Relaxed structures: R-3m LiPb(10-11) on Fm-3m LiF(100)

5 cells of LiPb(10-11) on 8 of LiF(100), with [11-2-3] along [001]; the film is strained by +0.9% and +0.6% in the plane and −0.7% along its normal. The learned potential PET-MAD placed the film on the substrate, for up to three pairs of terminations. DFT then relaxed up to 6 Å on each side of the interface, with the rest of the substrate held and the rest of the film rigid, and the same atoms of each slab alone.

The interface (72 F, 92 Li and 20 Pb atoms), relaxed in r2SCAN+rVV10:
184
Lattice="5.6093 5.6093 0 -5.6093 5.6093 0 0 0 43.2" pbc="T T F"
F -1.398 1.402 6.627
F -4.202 4.207 6.627
F -1.398 4.207 6.627
F 1.407 4.207 6.627
F -4.202 7.011 6.627
F -1.398 7.011 6.627
F 1.407 7.011 6.627
F -1.398 9.816 6.627
Li -2.803 2.803 6.71
Li 0.002 2.803 6.71
Li -5.608 5.607 6.71
Li -2.803 5.607 6.71
Li 0.002 5.607 6.71
Li 2.806 5.607 6.71
Li -2.803 8.412 6.71
Li 0.002 8.412 6.71
Li -1.398 1.404 8.643
Li -4.203 4.209 8.643
Li -1.398 4.209 8.643
Li 1.407 4.209 8.643
Li -4.203 7.013 8.643
Li -1.398 7.013 8.643
Li 1.407 7.013 8.643
Li -1.398 9.818 8.643
F -2.802 2.804 8.654
F 0.003 2.804 8.654
F -5.607 5.609 8.654
F -2.802 5.609 8.654
F 0.003 5.609 8.654
F 2.807 5.609 8.654
F -2.802 8.413 8.654
F 0.003 8.413 8.654
Li 0 0 10.643
F -1.402 1.402 10.643
F 1.402 1.402 10.643
Li -2.805 2.805 10.643
Li 0 2.805 10.643
Li 2.805 2.805 10.643
F -4.207 4.207 10.643
F -1.402 4.207 10.643
F 1.402 4.207 10.643
F 4.207 4.207 10.643
Li -2.805 5.609 10.643
Li 0 5.609 10.643
Li 2.805 5.609 10.643
F -1.402 7.012 10.643
F 1.402 7.012 10.643
Li 0 8.414 10.643
F 0 0 12.626
Li -1.402 1.402 12.626
Li 1.402 1.402 12.626
F -2.805 2.805 12.626
F 0 2.805 12.626
F 2.805 2.805 12.626
Li -4.207 4.207 12.626
Li -1.402 4.207 12.626
Li 1.402 4.207 12.626
Li 4.207 4.207 12.626
F -2.805 5.609 12.626
F 0 5.609 12.626
F 2.805 5.609 12.626
Li -1.402 7.012 12.626
Li 1.402 7.012 12.626
F 0 8.414 12.626
Li 0 0 14.609
F -1.402 1.402 14.609
F 1.402 1.402 14.609
Li -2.805 2.805 14.609
Li 0 2.805 14.609
Li 2.805 2.805 14.609
F -4.207 4.207 14.609
F -1.402 4.207 14.609
F 1.402 4.207 14.609
F 4.207 4.207 14.609
Li -2.805 5.609 14.609
Li 0 5.609 14.609
Li 2.805 5.609 14.609
F -1.402 7.012 14.609
F 1.402 7.012 14.609
Li 0 8.414 14.609
F 0 0 16.593
Li -1.402 1.402 16.593
Li 1.402 1.402 16.593
F -2.805 2.805 16.593
F 0 2.805 16.593
F 2.805 2.805 16.593
Li -4.207 4.207 16.593
Li -1.402 4.207 16.593
Li 1.402 4.207 16.593
Li 4.207 4.207 16.593
F -2.805 5.609 16.593
F 0 5.609 16.593
F 2.805 5.609 16.593
Li -1.402 7.012 16.593
Li 1.402 7.012 16.593
F 0 8.414 16.593
Li 0 0.003 18.584
F -1.408 1.407 18.587
F 1.396 1.397 18.58
Li -2.802 2.809 18.595
Li -0.008 2.802 18.591
Li 2.801 2.8 18.57
F -4.199 4.209 18.589
F -1.4 4.199 18.589
F 1.395 4.204 18.586
F 4.205 4.214 18.569
Li -2.8 5.6 18.588
Li 0.003 5.602 18.589
Li 2.797 5.615 18.586
F -1.396 7.004 18.572
F 1.407 7.015 18.59
Li 0.01 8.417 18.579
Li 4.203 4.219 20.531
Li -1.387 6.994 20.54
F -2.811 8.404 20.505
F 0.019 8.428 20.531
F -0.017 0.018 20.567
F -2.783 2.809 20.635
F -0.032 2.789 20.612
Li -4.184 4.218 20.602
Li -1.396 4.192 20.62
Li 1.388 4.189 20.581
F -2.784 5.587 20.574
F 0.006 5.587 20.578
F 2.796 5.632 20.573
Li -4.215 6.997 20.572
Li 1.406 7.029 20.605
Li 4.188 7.02 20.584
F 4.189 4.195 22.448
Li -2.762 8.376 22.397
F 1.435 4.156 22.544
Li 2.753 5.541 22.522
F -4.195 6.999 22.511
F -1.384 7.028 22.466
Li -0.045 8.464 22.455
Li -0.017 11.19 22.53
Li 0.065 2.762 22.642
F -4.207 4.258 22.595
Li 0.028 5.639 22.554
Li -2.766 5.671 22.581
F 1.354 7.046 22.583
Li 2.743 8.446 22.72
F -1.338 4.21 22.779
F 4.144 6.941 22.821
Li 3.872 6.615 24.802
Li -0.946 4.294 24.979
Li 2.363 3.243 25.113
Li 0.325 7.598 25.129
Li -4.203 5.172 25.164
Pb -2.021 6.556 26.41
Pb -0.911 9.856 26.411
Pb 0.288 1.999 26.478
Pb -2.993 2.996 26.51
Pb 1.47 5.466 26.471
Li 2.533 3.156 28.131
Li -0.813 4.305 28.104
Li -4.2 5.327 28.114
Li 0.254 7.641 28.124
Li 3.738 6.453 28.169
Pb 0.3 2.01 29.844
Pb -3.066 3.132 29.844
Pb 1.421 5.376 29.844
Pb -1.944 6.497 29.844
Pb -0.822 9.863 29.844
Li 2.537 3.129 31.592
Li -0.828 4.251 31.592
Li -4.194 5.373 31.592
Li 3.659 6.494 31.592
Li 0.293 7.616 31.592
Pb 0.29 2.008 33.33
Pb -3.075 3.13 33.33
Pb 1.412 5.373 33.33
Pb -1.953 6.495 33.33
Pb -0.832 9.861 33.33
Li 2.533 3.131 34.924
Li -0.832 4.253 34.924
Li -4.198 5.374 34.924
Li 3.655 6.496 34.924
Li 0.29 7.618 34.924
Pb 0.284 2.008 36.655
Pb -3.081 3.13 36.655
Pb 1.406 5.373 36.655
Pb -1.959 6.495 36.655
Pb -0.838 9.861 36.655

The strained slab of R-3m LiPb(10-11) alone (20 Li and 20 Pb atoms), relaxed in r2SCAN+rVV10:
40
Lattice="5.6093 5.6093 0 -5.6093 5.6093 0 0 0 25.6" pbc="T T F"
Li 2.521 3.115 7.008
Li -0.845 4.237 7.008
Li -4.21 5.359 7.008
Li 3.643 6.48 7.008
Li 0.277 7.602 7.008
Pb 0.277 1.993 8.464
Pb -3.088 3.115 8.464
Pb 1.399 5.358 8.464
Pb -1.967 6.48 8.464
Pb -0.845 9.846 8.464
Li 2.521 3.112 10.129
Li -0.844 4.234 10.129
Li -4.21 5.356 10.129
Li 3.643 6.478 10.129
Li 0.278 7.6 10.129
Pb 0.275 1.987 11.832
Pb -3.09 3.109 11.832
Pb 1.397 5.353 11.832
Pb -1.969 6.475 11.832
Pb -0.847 9.84 11.832
Li 2.513 3.106 13.58
Li -0.853 4.228 13.58
Li -4.218 5.35 13.58
Li 3.635 6.472 13.58
Li 0.269 7.593 13.58
Pb 0.266 1.985 15.318
Pb -3.1 3.107 15.318
Pb 1.388 5.351 15.318
Pb -1.978 6.473 15.318
Pb -0.856 9.838 15.318
Li 2.509 3.108 16.912
Li -0.857 4.23 16.912
Li -4.222 5.352 16.912
Li 3.631 6.473 16.912
Li 0.265 7.595 16.912
Pb 0.26 1.985 18.643
Pb -3.106 3.107 18.643
Pb 1.382 5.351 18.643
Pb -1.984 6.472 18.643
Pb -0.862 9.838 18.643

The interface (72 F, 92 Li and 20 Pb atoms), relaxed in r2SCAN+rVV10:
184
Lattice="5.6093 5.6093 0 -5.6093 5.6093 0 0 0 44.8" pbc="T T F"
F -1.398 1.402 7.046
F -4.202 4.207 7.046
F -1.398 4.207 7.046
F 1.407 4.207 7.046
F -4.202 7.011 7.046
F -1.398 7.011 7.046
F 1.407 7.011 7.046
F -1.398 9.816 7.046
Li -2.803 2.803 7.128
Li 0.002 2.803 7.128
Li -5.608 5.607 7.128
Li -2.803 5.607 7.128
Li 0.002 5.607 7.128
Li 2.806 5.607 7.128
Li -2.803 8.412 7.128
Li 0.002 8.412 7.128
Li -1.398 1.404 9.062
F -2.802 2.804 9.073
F 0.003 2.804 9.073
Li -4.203 4.209 9.062
Li -1.398 4.209 9.062
Li 1.407 4.209 9.062
F -5.607 5.609 9.073
F -2.802 5.609 9.073
F 0.003 5.609 9.073
F 2.807 5.609 9.073
Li -4.203 7.013 9.062
Li -1.398 7.013 9.062
Li 1.407 7.013 9.062
F -2.802 8.413 9.073
F 0.003 8.413 9.073
Li -1.398 9.818 9.062
Li 0 0 11.062
F -1.402 1.402 11.062
F 1.402 1.402 11.062
Li -2.805 2.805 11.062
Li 0 2.805 11.062
Li 2.805 2.805 11.062
F -4.207 4.207 11.062
F -1.402 4.207 11.062
F 1.402 4.207 11.062
F 4.207 4.207 11.062
Li -2.805 5.609 11.062
Li 0 5.609 11.062
Li 2.805 5.609 11.062
F -1.402 7.012 11.062
F 1.402 7.012 11.062
Li 0 8.414 11.062
F 0 0 13.045
Li -1.402 1.402 13.045
Li 1.402 1.402 13.045
F -2.805 2.805 13.045
F 0 2.805 13.045
F 2.805 2.805 13.045
Li -4.207 4.207 13.045
Li -1.402 4.207 13.045
Li 1.402 4.207 13.045
Li 4.207 4.207 13.045
F -2.805 5.609 13.045
F 0 5.609 13.045
F 2.805 5.609 13.045
Li -1.402 7.012 13.045
Li 1.402 7.012 13.045
F 0 8.414 13.045
Li 0 0 15.028
F -1.402 1.402 15.028
F 1.402 1.402 15.028
Li -2.805 2.805 15.028
Li 0 2.805 15.028
Li 2.805 2.805 15.028
F -4.207 4.207 15.028
F -1.402 4.207 15.028
F 1.402 4.207 15.028
F 4.207 4.207 15.028
Li -2.805 5.609 15.028
Li 0 5.609 15.028
Li 2.805 5.609 15.028
F -1.402 7.012 15.028
F 1.402 7.012 15.028
Li 0 8.414 15.028
F 0 0 17.011
Li -1.402 1.402 17.011
Li 1.402 1.402 17.011
F -2.805 2.805 17.011
F 0 2.805 17.011
F 2.805 2.805 17.011
Li -4.207 4.207 17.011
Li -1.402 4.207 17.011
Li 1.402 4.207 17.011
Li 4.207 4.207 17.011
F -2.805 5.609 17.011
F 0 5.609 17.011
F 2.805 5.609 17.011
Li -1.402 7.012 17.011
Li 1.402 7.012 17.011
F 0 8.414 17.011
F -1.403 1.403 18.999
F 1.401 1.403 18.999
Li 0 2.804 18.995
Li 2.804 2.805 18.997
F -4.207 4.208 18.998
F -1.402 4.207 18.999
F 1.402 4.207 18.999
F 4.206 4.207 18.998
Li -2.808 5.611 18.996
Li -0.002 5.61 18.998
Li 2.802 5.609 18.996
Li 5.606 5.609 18.997
F -1.403 7.011 18.999
F 1.403 7.012 18.999
Li -0.001 8.415 18.998
Li 2.803 8.415 18.995
F -0.002 0.002 20.982
Li -1.406 1.406 20.992
Li 1.397 1.404 20.993
F -2.804 2.807 20.984
F -0.001 2.806 20.988
F 2.802 2.805 20.985
Li -4.206 4.21 20.993
Li -1.402 4.207 20.987
Li 1.398 4.203 20.992
Li 4.203 4.206 20.994
F -2.805 5.61 20.984
F -0.001 5.608 20.985
F 2.804 5.609 20.985
Li -1.406 7.01 20.996
Li 1.402 7.012 20.994
F -0.001 8.415 20.98
Li -2.814 5.615 22.945
Li 0.004 5.623 22.95
Li 2.804 5.606 22.942
Li 5.598 5.599 22.94
Li -2.794 8.404 22.947
Li 0.006 8.42 22.93
Li 2.792 8.421 22.946
F 1.4 1.403 22.995
Li -0.001 2.799 22.958
F -4.209 4.21 22.986
F -1.404 4.208 23.004
F 1.401 4.208 23.002
F 4.206 4.206 22.988
F -1.403 7.011 22.989
F 1.401 7.015 22.988
F 4.204 7.012 22.996
Pb 1.98 3.741 26.234
Pb -1.393 4.792 26.232
Pb -4.798 5.933 26.236
Pb 3.157 7.092 26.226
Pb -0.332 8.269 26.231
Li -0.24 2.579 27.927
Li -3.647 3.704 27.9
Li 0.857 5.996 27.866
Li -2.55 7.067 27.887
Li 4.195 4.87 27.951
Pb 1.963 3.731 29.492
Pb -1.39 4.841 29.468
Pb -4.755 5.952 29.507
Pb 3.086 7.098 29.498
Pb -0.293 8.204 29.466
Li -0.277 2.6 31.21
Li -3.642 3.722 31.21
Li 4.211 4.844 31.21
Li 0.845 5.966 31.21
Li -2.521 7.088 31.21
Pb 1.961 3.719 32.958
Pb -1.405 4.841 32.958
Pb -4.77 5.963 32.958
Pb 3.083 7.085 32.958
Pb -0.283 8.206 32.958
Li -0.281 2.601 34.66
Li -3.646 3.723 34.66
Li 4.207 4.845 34.66
Li 0.841 5.966 34.66
Li -2.524 7.088 34.66
Pb 1.956 3.724 36.386
Pb -1.409 4.846 36.386
Pb -4.775 5.968 36.386
Pb 3.078 7.089 36.386
Pb -0.288 8.211 36.386
Li -0.288 2.6 37.84
Li -3.653 3.722 37.84
Li 4.2 4.844 37.84
Li 0.834 5.966 37.84
Li -2.531 7.088 37.84

The strained slab of R-3m LiPb(10-11) alone (20 Li and 20 Pb atoms), relaxed in r2SCAN+rVV10:
40
Lattice="5.6093 5.6093 0 -5.6093 5.6093 0 0 0 25.6" pbc="T T F"
Pb 1.961 3.723 7.021
Pb -1.405 4.845 7.021
Pb -4.77 5.966 7.021
Pb 3.083 7.088 7.021
Pb -0.283 8.21 7.021
Li -0.281 2.602 8.714
Li -3.646 3.724 8.714
Li 4.207 4.846 8.714
Li 0.841 5.967 8.714
Li -2.524 7.089 8.714
Pb 1.964 3.724 10.284
Pb -1.402 4.846 10.284
Pb -4.767 5.967 10.284
Pb 3.086 7.089 10.284
Pb -0.28 8.211 10.284
Li -0.278 2.601 12.021
Li -3.644 3.723 12.021
Li 4.209 4.845 12.021
Li 0.843 5.967 12.021
Li -2.522 7.089 12.021
Pb 1.959 3.72 13.769
Pb -1.406 4.842 13.769
Pb -4.772 5.964 13.769
Pb 3.081 7.086 13.769
Pb -0.284 8.207 13.769
Li -0.282 2.602 15.472
Li -3.648 3.724 15.472
Li 4.205 4.846 15.472
Li 0.84 5.967 15.472
Li -2.526 7.089 15.472
Pb 1.955 3.725 17.198
Pb -1.411 4.847 17.198
Pb -4.777 5.968 17.198
Pb 3.076 7.09 17.198
Pb -0.289 8.212 17.198
Li -0.289 2.602 18.652
Li -3.655 3.723 18.652
Li 4.198 4.845 18.652
Li 0.833 5.967 18.652
Li -2.533 7.089 18.652
